Relaxed structures from a DFT study of interstitial H in amorphous In-Ga-Zn oxide (In:Ga:Zn = 3:1:1)

They can include metastable forms and reference structures, such as a clean host or a free molecule. Learned potentials proposed many of the starting structures, and made any amorphous part.

A periodic cell (Ga14HIn42O98Zn14, charge +1), relaxed in r2SCAN:
169
Lattice="13.0419 0 0 0 13.0419 0 0 0 13.0419" pbc="T T T"
In 4.934 0.666 0.074
O 3.025 4.27 0.125
In 7.98 12.59 0.091
O 1.531 6.799 0.292
In 6.782 9.704 0.362
O 9.978 12.24 0.413
O 8.972 9.538 0.731
O 11.391 1.499 0.772
In 5.04 4.467 0.79
O 4.971 6.58 0.831
O 7.508 4.493 0.946
O 11.399 4.648 0.918
In 3.279 8.088 0.908
O 6.138 11.742 0.933
O 5.682 2.476 1.145
In 12.731 6.369 1.227
O 1.418 2.481 1.267
Ga 9.455 4.906 1.32
In 1.463 11.058 1.309
In 12.505 2.98 1.739
O 3.885 0.525 1.827
O 8.124 1.025 1.765
Ga 7.477 2.824 1.945
In 6.934 6.885 1.906
Zn 2.278 4.166 1.994
O 9.18 6.619 2.039
O 3.305 10.296 2.148
In 9.923 10.766 2.05
O 0.939 12.82 2.299
O 9.353 3.399 2.438
O 6.559 8.895 2.362
Zn 2.131 1.143 2.541
In 10.13 1.194 2.505
O 0.54 4.81 2.515
In 4.783 11.752 2.515
O 4.025 4.242 2.721
O 3.092 7.423 2.846
O 0.21 10.313 2.874
O 12.283 7.217 3.106
In 4.736 2.089 3.238
O 10.871 12.34 3.196
O 8.254 11.411 3.323
Zn 10.07 7.477 3.501
Zn 7.476 0.25 3.598
O 11.672 2.328 3.569
O 6.67 2.754 3.634
O 6.28 5.885 3.591
O 10.399 9.383 3.553
In 12.86 12.164 3.826
O 5.604 0.151 3.864
In 3.506 9.176 3.899
Ga 0.018 5.78 4.027
In 4.183 5.964 3.993
O 2.882 1.896 4.106
In 7.139 9.818 4.17
In 12.354 9.168 4.266
O 5.102 10.536 4.306
Zn 10.359 3.717 4.357
O 9.079 0.844 4.57
O 11.584 5.153 4.867
In 6.696 4.318 5.007
O 1.532 5.775 5.116
In 9.789 11.87 5.094
O 1.981 9.648 5.247
O 8.723 4.005 5.339
Zn 12.397 1.966 5.398
O 9.639 7.35 5.444
O 3.808 7.575 5.375
O 4.705 4.604 5.549
Zn 5.009 12.148 5.491
O 0.374 0.227 5.571
O 11.817 11.118 5.569
O 6.779 8.395 5.654
O 12.818 7.896 5.786
O 8.457 10.496 5.922
O 3.145 12.437 5.916
O 0.922 2.843 6.036
In 2.351 1.308 6.073
Zn 8.739 5.777 6.146
In 1.84 7.696 6.14
O 10.93 2.621 6.41
In 8.995 1.838 6.475
Ga 1.18 4.553 6.47
In 11.365 6.606 6.462
Zn 5.089 8.539 6.453
Zn 8.522 8.644 6.527
Ga 2.622 10.822 6.554
O 6.276 12.797 6.723
O 4.154 2.139 6.848
Ga 12.847 12.012 6.877
O 7.032 2.497 6.963
O 7.06 5.566 7.058
Ga 4.211 3.989 7.185
O 4.231 10.195 7.2
O 9.385 12.848 7.181
Zn 7.731 11.687 7.3
Ga 5.683 1.303 7.441
O 12.787 5.219 7.476
O 10.014 5.439 7.617
O 1.086 10.87 7.556
O 2.515 4.472 7.709
In 11.238 3.715 8.21
O 1.718 7.423 8.164
O 4.672 7.719 8.246
O 12.205 12.953 8.297
In 7.425 3.979 8.441
O 8.366 8.086 8.375
O 11.396 7.782 8.511
O 1.902 1.209 8.578
In 6.564 6.94 8.62
O 9.315 2.796 8.677
O 5.262 4.218 8.672
Zn 1.734 3.134 8.934
O 6.914 10.9 8.888
In 12.996 6.528 9.089
In 10.308 12.589 9.145
O 5.282 1.02 9.24
In 4.967 9.915 9.16
O 12.808 2.79 9.314
O 9.994 10.542 9.307
In 9.684 6.602 9.372
Ga 3.109 7.602 9.364
Zn 1.296 10.268 9.407
Ga 0.076 0.926 9.64
Ga 11.146 9.207 9.729
In 3.332 0.228 9.796
O 7.837 5.659 9.864
O 11.314 5.296 9.979
O 2.998 9.379 9.972
O 8.557 0.268 10.064
In 8.158 9.601 10.083
O 1.586 12.037 10.116
O 6.302 8.436 10.234
Ga 8.737 2.052 10.322
O 7.101 2.978 10.347
In 6.551 12.512 10.296
O 12.808 9.499 10.38
O 4.574 11.613 10.433
In 4.897 3.209 10.469
O 2.715 3.754 10.513
O 1.041 6.885 10.709
O 11.462 0.357 10.784
O 3.769 6.684 10.808
O 9.807 8.279 10.799
H 0.162 3.605 10.895
O 0.909 1.152 11.38
O 3.864 1.573 11.542
O 9.462 3.07 11.668
In 2.254 5.528 11.69
O 7.492 10.898 11.685
O 0.221 3.995 11.806
In 11.121 4.336 11.821
In 7.765 4.532 11.759
O 5.66 4.799 11.792
In 5.532 7.179 11.835
Zn 3.526 10.419 11.839
Ga 1.236 12.434 11.863
O 6.67 0.67 12.014
In 0.413 8.388 12.041
In 2.061 2.582 12.271
O 9.485 5.627 12.499
Ga 11.477 0.028 12.643
O 4.747 9.089 12.701
O 2.789 12.037 12.781
O 7.358 7.566 12.885
In 9.581 7.759 12.91
O 12.883 11.833 12.87
O 11.736 7.682 13.012
O 1.887 9.475 12.956

A periodic cell (Ga14HIn42O98Zn14, charge +1), relaxed in HSE06:
169
Lattice="13.0419 0 0 0 13.0419 0 0 0 13.0419" pbc="T T T"
In 4.971 0.754 0.058
O 3.021 4.261 0.107
In 7.981 12.572 0.104
O 1.535 6.779 0.308
In 6.803 9.698 0.367
O 9.965 12.234 0.434
O 8.993 9.535 0.728
O 11.381 1.483 0.799
In 5.025 4.491 0.784
O 4.979 6.587 0.822
O 7.524 4.484 0.925
O 11.396 4.651 0.905
In 3.273 8.09 0.909
O 6.187 11.71 0.954
O 5.687 2.514 1.137
O 1.387 2.489 1.237
In 12.73 6.365 1.229
Ga 9.449 4.915 1.31
In 1.452 11.039 1.321
In 12.482 2.982 1.734
O 3.921 0.531 1.774
O 8.133 1.038 1.77
Ga 7.495 2.837 1.943
In 6.937 6.898 1.899
Zn 2.267 4.161 1.978
O 9.164 6.613 2.043
In 9.908 10.762 2.067
O 3.3 10.308 2.161
O 0.97 12.781 2.344
Zn 2.147 1.131 2.446
O 9.355 3.415 2.439
O 6.606 8.894 2.365
In 10.13 1.183 2.521
O 0.525 4.8 2.511
In 4.784 11.75 2.473
O 4.016 4.266 2.708
O 3.139 7.445 2.842
O 0.228 10.304 2.913
O 12.294 7.204 3.106
In 4.75 2.091 3.204
O 10.869 12.334 3.209
O 8.263 11.402 3.339
Zn 10.053 7.469 3.508
O 10.412 9.368 3.538
Zn 7.483 0.237 3.588
O 11.658 2.335 3.565
O 6.659 2.774 3.614
O 6.282 5.894 3.575
O 5.6 0.152 3.816
In 12.853 12.152 3.84
In 3.499 9.19 3.904
O 2.895 1.889 4.029
Ga 0.008 5.762 4.022
In 4.201 5.974 3.985
In 7.129 9.829 4.172
Zn 10.336 3.726 4.348
In 12.343 9.148 4.256
O 5.101 10.541 4.277
O 9.078 0.836 4.589
O 11.575 5.155 4.87
In 6.7 4.333 4.977
O 1.501 5.78 5.128
In 9.796 11.88 5.114
O 8.701 4.011 5.341
O 2.008 9.634 5.278
Zn 12.386 1.981 5.404
O 3.794 7.564 5.369
Zn 5.002 12.165 5.447
O 4.726 4.603 5.539
O 9.643 7.34 5.456
O 0.368 0.232 5.57
O 11.812 11.14 5.583
O 6.778 8.426 5.657
O 12.814 7.912 5.793
O 8.469 10.508 5.921
O 3.141 12.436 5.902
In 2.363 1.308 5.967
O 0.944 2.841 5.991
In 1.834 7.689 6.145
Zn 8.744 5.766 6.176
O 10.918 2.619 6.432
Zn 5.076 8.531 6.449
In 8.993 1.828 6.495
Ga 1.171 4.544 6.47
In 11.376 6.607 6.456
Zn 8.528 8.653 6.519
Ga 2.633 10.829 6.567
O 6.27 12.792 6.688
O 4.144 2.108 6.817
Ga 12.852 12.027 6.889
O 7.039 2.467 6.994
O 7.061 5.568 7.086
Ga 4.208 3.954 7.154
O 4.229 10.19 7.221
O 9.388 12.855 7.202
Zn 7.722 11.696 7.295
Ga 5.674 1.28 7.439
O 12.791 5.218 7.482
O 10.039 5.458 7.619
O 1.096 10.891 7.561
O 2.518 4.438 7.684
In 11.221 3.724 8.218
O 1.741 7.389 8.169
O 4.711 7.708 8.245
O 12.208 12.942 8.324
In 7.394 3.97 8.445
O 8.383 8.097 8.38
O 11.409 7.782 8.524
In 6.601 6.961 8.626
O 1.886 1.202 8.662
O 9.297 2.827 8.684
O 5.239 4.16 8.654
Zn 1.737 3.128 8.934
O 6.921 10.904 8.898
In 12.998 6.526 9.087
O 5.278 0.961 9.225
In 4.976 9.931 9.167
In 10.309 12.589 9.166
O 12.792 2.799 9.304
Ga 3.151 7.601 9.339
O 10.005 10.548 9.34
In 9.691 6.606 9.37
Zn 1.304 10.261 9.411
Ga 0.076 0.948 9.645
Ga 11.151 9.204 9.74
In 3.338 0.22 9.822
O 7.844 5.662 9.859
O 11.302 5.301 9.978
O 3.021 9.365 9.956
O 8.554 0.289 10.056
In 8.165 9.61 10.088
O 6.309 8.445 10.235
O 1.642 11.996 10.158
Ga 8.719 2.071 10.318
In 6.559 12.508 10.301
O 7.078 2.991 10.358
O 12.814 9.484 10.39
In 4.873 3.26 10.482
O 2.7 3.781 10.518
O 4.591 11.607 10.454
O 0.983 6.846 10.741
O 11.454 0.353 10.802
O 3.765 6.696 10.811
O 9.805 8.277 10.797
H 0.119 3.587 10.874
O 0.905 1.134 11.39
O 3.868 1.607 11.537
O 9.452 3.096 11.652
In 2.258 5.546 11.694
O 7.507 10.893 11.688
O 0.181 3.961 11.787
In 11.106 4.354 11.813
In 7.762 4.546 11.752
O 5.66 4.816 11.793
In 5.524 7.21 11.839
Zn 3.527 10.431 11.851
Ga 1.218 12.417 11.874
O 6.689 0.648 12.023
In 0.403 8.374 12.046
In 2.028 2.598 12.243
O 9.48 5.644 12.498
Ga 11.463 0.021 12.656
O 4.742 9.09 12.72
O 2.747 12.007 12.808
O 7.354 7.579 12.885
In 9.587 7.766 12.904
O 12.866 11.835 12.889
O 11.739 7.68 13.027
O 1.863 9.444 12.985

A periodic cell (Ga14HIn42O98Zn14, charge -1), relaxed in r2SCAN:
169
Lattice="13.0419 0 0 0 13.0419 0 0 0 13.0419" pbc="T T T"
O 3.114 4.202 0.056
In 7.903 12.586 0.116
O 1.709 7.014 0.239
In 6.902 9.607 0.358
O 9.909 12.15 0.408
O 9.085 9.433 0.706
In 5.065 4.473 0.79
O 5 6.59 0.827
O 11.359 1.362 0.91
In 12.931 6.055 0.916
In 3.341 8.217 0.908
O 7.482 4.505 0.958
O 11.345 4.526 1.017
O 1.402 2.326 1.13
O 5.671 2.465 1.109
O 6.32 11.529 1.056
Ga 9.49 4.822 1.303
In 1.465 11.149 1.288
In 12.509 2.881 1.734
O 3.904 0.517 1.825
O 8.098 0.974 1.786
Ga 7.457 2.786 1.929
Zn 2.349 3.961 1.918
In 6.965 6.784 1.851
O 9.177 6.538 2.03
O 3.297 10.31 2.116
In 9.905 10.718 2.065
O 9.285 3.333 2.446
O 6.71 8.79 2.376
In 4.824 11.738 2.439
Zn 2.129 1.108 2.514
O 0.629 4.581 2.473
O 0.939 12.769 2.47
In 10.096 1.154 2.602
O 4.05 4.236 2.708
O 12.714 7.071 2.784
O 3.171 7.475 2.821
O 0.169 10.304 2.763
In 4.74 2.062 3.238
O 10.87 12.264 3.223
O 8.292 11.352 3.388
O 10.435 9.224 3.465
Zn 7.468 0.181 3.614
O 11.636 2.329 3.596
O 6.657 2.734 3.626
O 6.292 5.881 3.589
Zn 9.745 7.447 3.566
O 5.599 0.121 3.812
In 12.433 8.831 3.841
Ga 0.084 5.657 3.875
In 3.502 9.205 3.904
In 4.185 5.982 3.956
In 12.839 12.025 3.958
O 2.865 1.92 4.052
In 7.137 9.763 4.182
O 5.128 10.507 4.241
Zn 10.357 3.746 4.33
O 9.064 0.808 4.587
O 11.544 5.265 4.705
In 6.686 4.308 4.982
O 1.528 5.761 5.058
In 9.784 11.849 5.144
O 1.954 9.671 5.216
O 8.718 4.017 5.314
Zn 12.395 1.953 5.393
O 3.769 7.583 5.359
Zn 4.986 12.115 5.431
O 4.715 4.672 5.534
O 9.568 7.332 5.482
O 0.383 0.245 5.635
O 12.773 7.925 5.638
O 6.746 8.382 5.699
O 11.752 11.248 5.706
O 3.124 12.406 5.765
O 0.931 2.869 5.889
O 8.468 10.441 5.941
In 2.382 1.315 6.056
In 1.778 7.695 6.062
Zn 8.709 5.745 6.193
O 10.906 2.633 6.385
Ga 1.179 4.548 6.421
In 11.384 6.622 6.4
In 8.993 1.827 6.477
Zn 5.037 8.515 6.462
Ga 2.588 10.849 6.527
O 6.37 12.784 6.515
O 4.313 2.135 6.591
Zn 8.483 8.625 6.589
O 7.058 2.485 6.944
Ga 12.822 12.109 6.982
Ga 4.203 3.935 7.109
O 7.034 5.526 7.085
O 4.206 10.221 7.169
O 9.319 12.838 7.206
Ga 5.73 1.234 7.331
Zn 7.673 11.626 7.283
O 12.774 5.218 7.41
O 2.51 4.382 7.642
O 10.039 5.46 7.591
O 1.083 10.935 7.571
O 1.698 7.332 8.062
In 11.185 3.735 8.183
O 4.65 7.718 8.244
O 2.203 1.236 8.265
O 8.363 8.02 8.403
In 7.355 3.927 8.466
O 11.438 7.749 8.507
O 12.126 12.932 8.459
O 5.194 4.203 8.634
In 6.532 6.902 8.63
O 9.282 2.777 8.722
Zn 1.695 3.014 8.861
O 6.896 10.822 8.861
O 5.348 0.79 9.072
O 12.774 2.723 9.082
In 13.011 6.442 9.104
In 4.928 9.853 9.138
In 10.168 12.513 9.151
O 9.965 10.47 9.281
In 9.708 6.554 9.392
Ga 3.011 7.551 9.357
Zn 1.296 10.278 9.402
In 3.372 0.231 9.655
Ga 11.162 9.169 9.716
Ga 12.638 1.078 9.862
O 7.844 5.615 9.853
O 2.971 9.33 9.919
O 11.346 5.25 9.97
O 8.469 0.244 10.091
In 8.149 9.534 10.088
O 6.298 8.395 10.225
O 1.776 11.972 10.151
O 6.955 2.94 10.325
In 6.515 12.425 10.298
Ga 8.611 2.035 10.36
O 2.549 3.87 10.423
O 12.784 9.586 10.396
O 4.567 11.542 10.423
In 4.741 3.403 10.495
O 1.182 7.05 10.584
O 3.835 6.613 10.722
O 9.836 8.233 10.789
O 11.236 0.321 10.884
O 0.896 1.181 11.196
O 3.754 1.681 11.353
H 11.965 2.573 11.668
O 9.265 3.011 11.748
In 2.27 5.632 11.734
O 7.522 10.846 11.667
In 11.243 4.141 11.806
In 7.77 4.524 11.76
O 5.68 4.856 11.785
In 5.53 7.178 11.83
Zn 3.533 10.49 11.806
Ga 1.31 12.521 11.808
In 0.475 8.456 12.029
O 6.485 0.539 12.052
In 1.755 2.809 12.125
O 0.43 4.623 12.361
O 9.566 5.547 12.479
O 4.785 9.116 12.675
Ga 11.409 13.014 12.734
O 7.411 7.509 12.834
O 12.953 11.948 12.845
O 2.86 12.222 12.789
O 11.854 7.568 12.925
In 9.703 7.657 12.899
O 1.921 9.67 12.857
In 4.677 0.788 12.995

A periodic cell (Ga14HIn42O98Zn14, charge -1), relaxed in HSE06:
169
Lattice="13.0419 0 0 0 13.0419 0 0 0 13.0419" pbc="T T T"
O 3.109 4.194 0.04
In 7.898 12.57 0.132
O 1.715 7.005 0.235
In 6.929 9.593 0.367
O 9.897 12.146 0.426
O 9.112 9.428 0.697
In 5.051 4.483 0.783
O 5.015 6.584 0.821
O 11.348 1.353 0.926
O 7.491 4.49 0.939
In 12.93 6.05 0.908
In 3.327 8.222 0.904
O 11.339 4.525 0.999
O 1.377 2.333 1.121
O 5.664 2.487 1.096
O 6.366 11.49 1.096
Ga 9.482 4.823 1.294
In 1.452 11.146 1.294
In 12.486 2.884 1.73
O 3.922 0.522 1.788
O 8.104 0.978 1.788
In 6.967 6.786 1.84
Ga 7.46 2.789 1.921
Zn 2.336 3.966 1.903
O 9.16 6.524 2.037
O 3.287 10.326 2.123
In 9.884 10.711 2.079
O 9.283 3.337 2.443
O 6.778 8.779 2.385
In 4.821 11.737 2.404
Zn 2.132 1.094 2.476
O 0.611 4.574 2.465
O 0.942 12.753 2.487
In 10.094 1.146 2.613
O 4.035 4.252 2.698
O 12.748 7.061 2.771
O 3.218 7.498 2.812
O 0.209 10.302 2.816
In 4.738 2.055 3.219
O 10.863 12.255 3.229
O 10.452 9.203 3.433
O 8.298 11.339 3.408
Zn 7.473 0.168 3.607
O 11.623 2.331 3.59
O 6.637 2.745 3.603
O 6.29 5.885 3.57
Zn 9.716 7.448 3.572
O 5.597 0.116 3.771
In 12.432 8.806 3.812
Ga 0.082 5.647 3.869
In 4.201 5.99 3.947
In 3.487 9.219 3.905
O 2.879 1.888 4.03
In 12.83 12.026 3.968
In 7.119 9.771 4.187
O 5.118 10.508 4.214
Zn 10.337 3.753 4.322
O 9.064 0.801 4.601
O 11.539 5.27 4.693
In 6.688 4.317 4.942
O 1.506 5.758 5.065
O 1.978 9.656 5.25
In 9.781 11.854 5.159
O 8.694 4.036 5.305
O 3.755 7.572 5.346
Zn 12.393 1.969 5.393
Zn 4.974 12.131 5.391
O 4.741 4.679 5.529
O 9.565 7.325 5.49
O 0.376 0.249 5.637
O 12.773 7.918 5.617
O 6.737 8.411 5.704
O 11.74 11.282 5.719
O 3.124 12.403 5.784
O 0.944 2.866 5.875
O 8.473 10.45 5.944
In 2.39 1.312 6.042
In 1.773 7.685 6.063
Zn 8.706 5.738 6.223
O 10.893 2.64 6.391
Ga 1.179 4.541 6.422
In 11.389 6.617 6.382
In 9 1.811 6.497
Zn 5.017 8.498 6.464
Ga 2.594 10.849 6.548
O 6.362 12.777 6.488
O 4.329 2.123 6.567
Zn 8.482 8.63 6.584
O 7.08 2.458 6.974
Ga 12.819 12.127 6.993
Ga 4.21 3.916 7.088
O 7.035 5.532 7.122
O 4.199 10.206 7.193
O 9.315 12.841 7.227
Ga 5.735 1.219 7.325
Zn 7.657 11.627 7.28
O 12.778 5.221 7.41
O 2.518 4.355 7.623
O 10.065 5.476 7.59
O 1.082 10.955 7.578
O 1.716 7.312 8.058
In 11.18 3.741 8.183
O 2.242 1.236 8.256
O 4.677 7.713 8.259
O 8.373 8.03 8.411
In 7.334 3.922 8.471
O 11.445 7.755 8.517
O 12.116 12.931 8.48
O 5.18 4.153 8.627
In 6.56 6.919 8.645
O 9.281 2.798 8.723
Zn 1.698 2.998 8.857
O 6.902 10.82 8.875
O 5.359 0.735 9.052
O 12.762 2.72 9.076
In 13.009 6.451 9.093
In 4.932 9.856 9.147
In 10.161 12.51 9.167
Ga 3.029 7.553 9.348
O 9.97 10.477 9.319
In 9.714 6.557 9.386
Zn 1.297 10.295 9.414
In 3.39 0.229 9.651
Ga 11.164 9.167 9.729
Ga 12.612 1.091 9.88
O 7.856 5.617 9.852
O 2.975 9.325 9.91
O 11.344 5.255 9.969
O 8.467 0.259 10.094
In 8.152 9.537 10.097
O 6.305 8.397 10.235
O 1.803 11.982 10.168
Ga 8.607 2.05 10.349
O 6.951 2.949 10.331
In 6.521 12.415 10.307
O 2.535 3.872 10.43
O 12.787 9.578 10.407
O 4.578 11.532 10.429
In 4.719 3.437 10.501
O 1.165 7.039 10.582
O 3.828 6.621 10.732
O 9.835 8.227 10.787
O 11.223 0.326 10.9
O 0.892 1.191 11.194
O 3.772 1.691 11.328
H 11.972 2.592 11.688
O 9.267 3.037 11.724
In 2.264 5.637 11.728
O 7.53 10.836 11.676
In 11.228 4.152 11.797
In 7.767 4.532 11.751
O 5.679 4.861 11.783
In 5.522 7.194 11.838
Zn 3.529 10.502 11.82
Ga 1.306 12.534 11.814
In 0.478 8.443 12.024
O 6.48 0.5 12.073
In 1.712 2.833 12.122
O 0.43 4.636 12.358
O 9.559 5.561 12.481
O 4.777 9.112 12.696
Ga 11.396 13.009 12.747
O 7.404 7.519 12.835
O 12.949 11.962 12.848
O 2.837 12.213 12.801
O 11.863 7.567 12.929
In 9.714 7.658 12.891
O 1.899 9.656 12.879
In 4.685 0.85 12.978

A periodic cell (Ga14HIn42O98Zn14, charge +1), relaxed in r2SCAN:
169
Lattice="13.0419 0 0 0 13.0419 0 0 0 13.0419" pbc="T T T"
In 4.86 0.658 0.036
O 3.04 4.298 0.11
In 7.966 12.582 0.079
O 1.527 6.882 0.306
In 6.792 9.682 0.353
O 9.975 12.226 0.393
O 8.975 9.526 0.719
O 11.41 1.481 0.752
In 5.043 4.464 0.772
O 4.989 6.574 0.846
O 7.536 4.46 0.911
In 3.29 8.086 0.904
O 6.166 11.696 0.937
O 11.346 4.653 1.002
O 5.676 2.468 1.12
In 12.738 6.329 1.19
O 1.449 2.458 1.274
Ga 9.446 4.892 1.321
In 1.489 11.028 1.33
O 8.135 1.007 1.746
In 12.531 2.989 1.684
O 3.906 0.502 1.836
Ga 7.474 2.799 1.916
In 6.935 6.879 1.904
Zn 2.3 4.153 1.975
O 9.155 6.605 2.034
In 9.915 10.763 2.037
O 3.33 10.269 2.143
O 0.997 12.778 2.323
O 6.571 8.884 2.368
Zn 2.15 1.135 2.529
In 10.145 1.197 2.485
O 9.334 3.377 2.45
O 0.565 4.803 2.496
In 4.814 11.732 2.508
O 4.046 4.228 2.712
O 3.117 7.411 2.845
O 0.215 10.282 2.865
O 12.271 7.188 3.087
In 4.749 2.076 3.213
O 10.875 12.336 3.175
O 8.265 11.404 3.333
O 11.689 2.337 3.539
Zn 10.064 7.468 3.475
O 10.397 9.372 3.532
Zn 7.486 0.251 3.591
O 6.685 2.725 3.615
O 6.306 5.86 3.593
In 12.857 12.138 3.805
O 5.615 0.139 3.86
In 3.53 9.154 3.904
Ga 0.012 5.752 4.001
In 4.21 5.945 3.981
O 2.893 1.912 4.091
In 12.348 9.13 4.239
In 7.152 9.801 4.174
Zn 10.344 3.725 4.297
O 5.116 10.52 4.303
O 9.094 0.839 4.561
O 11.592 5.121 4.87
In 6.712 4.277 4.997
O 1.515 5.75 5.11
In 9.789 11.862 5.079
O 8.743 3.993 5.349
O 2 9.624 5.252
Zn 12.396 1.963 5.361
O 9.64 7.343 5.425
O 3.819 7.541 5.378
O 0.377 0.209 5.542
O 4.718 4.563 5.529
O 11.817 11.094 5.545
Zn 5.024 12.129 5.483
O 6.783 8.383 5.666
O 12.822 7.891 5.784
O 8.47 10.481 5.92
O 3.157 12.418 5.901
In 2.359 1.284 6.019
O 0.911 2.798 6.088
Zn 8.713 5.788 6.129
In 1.847 7.667 6.131
O 10.949 2.573 6.436
In 11.367 6.6 6.44
In 8.993 1.829 6.462
Ga 1.171 4.526 6.457
Zn 5.089 8.507 6.465
Zn 8.531 8.634 6.529
Ga 2.638 10.804 6.551
O 6.301 12.793 6.694
Ga 12.852 11.985 6.839
O 4.132 2.112 6.876
O 7.019 2.496 6.941
O 7.047 5.555 7.056
Ga 4.221 3.97 7.167
O 4.251 10.187 7.188
O 9.381 12.842 7.181
Zn 7.736 11.67 7.295
Ga 5.685 1.283 7.427
O 12.777 5.178 7.475
O 9.997 5.467 7.594
O 1.109 10.888 7.564
O 2.521 4.453 7.681
In 11.176 3.745 8.162
O 1.721 7.38 8.151
O 4.653 7.71 8.271
O 12.213 12.92 8.262
In 7.404 3.965 8.44
O 8.367 8.075 8.373
O 11.405 7.77 8.516
O 1.905 1.172 8.613
In 6.562 6.936 8.616
O 9.295 2.793 8.654
O 5.251 4.202 8.671
Zn 1.851 3.082 8.908
O 6.909 10.889 8.88
In 12.999 6.503 9.081
In 10.311 12.576 9.136
O 5.313 0.977 9.223
In 4.962 9.892 9.153
O 12.801 2.693 9.311
O 9.981 10.528 9.276
In 9.693 6.595 9.375
Ga 3.069 7.595 9.4
Zn 1.278 10.299 9.424
Ga 0.2 0.658 9.654
Ga 11.145 9.208 9.719
In 3.374 0.234 9.816
O 7.847 5.651 9.846
O 11.334 5.231 9.934
O 2.973 9.397 9.955
O 8.583 0.274 10.096
In 8.157 9.588 10.074
O 1.489 12.109 10.141
H 12.816 3.071 10.211
O 6.299 8.424 10.233
Ga 8.752 2.065 10.323
In 6.566 12.498 10.287
O 7.106 2.977 10.363
O 12.783 9.563 10.396
O 4.56 11.598 10.421
In 4.874 3.27 10.503
O 2.694 3.802 10.488
O 1.027 6.977 10.687
O 11.523 0.241 10.769
O 9.813 8.271 10.789
O 3.712 6.687 10.858
O 0.862 1.174 11.422
O 3.823 1.62 11.512
O 9.534 3.095 11.624
In 7.809 4.54 11.743
In 2.118 5.544 11.721
O 7.495 10.888 11.668
O 5.693 4.831 11.782
In 5.517 7.157 11.83
Zn 3.546 10.407 11.837
In 11.225 4.361 11.854
Ga 1.277 12.488 11.945
O 6.62 0.637 12.014
O 0.275 4.171 12.065
In 0.396 8.446 12.055
In 1.947 2.687 12.238
O 9.525 5.631 12.477
Ga 11.492 13.036 12.639
O 4.754 9.077 12.696
O 2.869 12.078 12.76
O 7.359 7.553 12.872
In 9.584 7.747 12.903
O 1.914 9.523 12.922
O 12.924 11.829 12.913
O 11.739 7.68 13.008
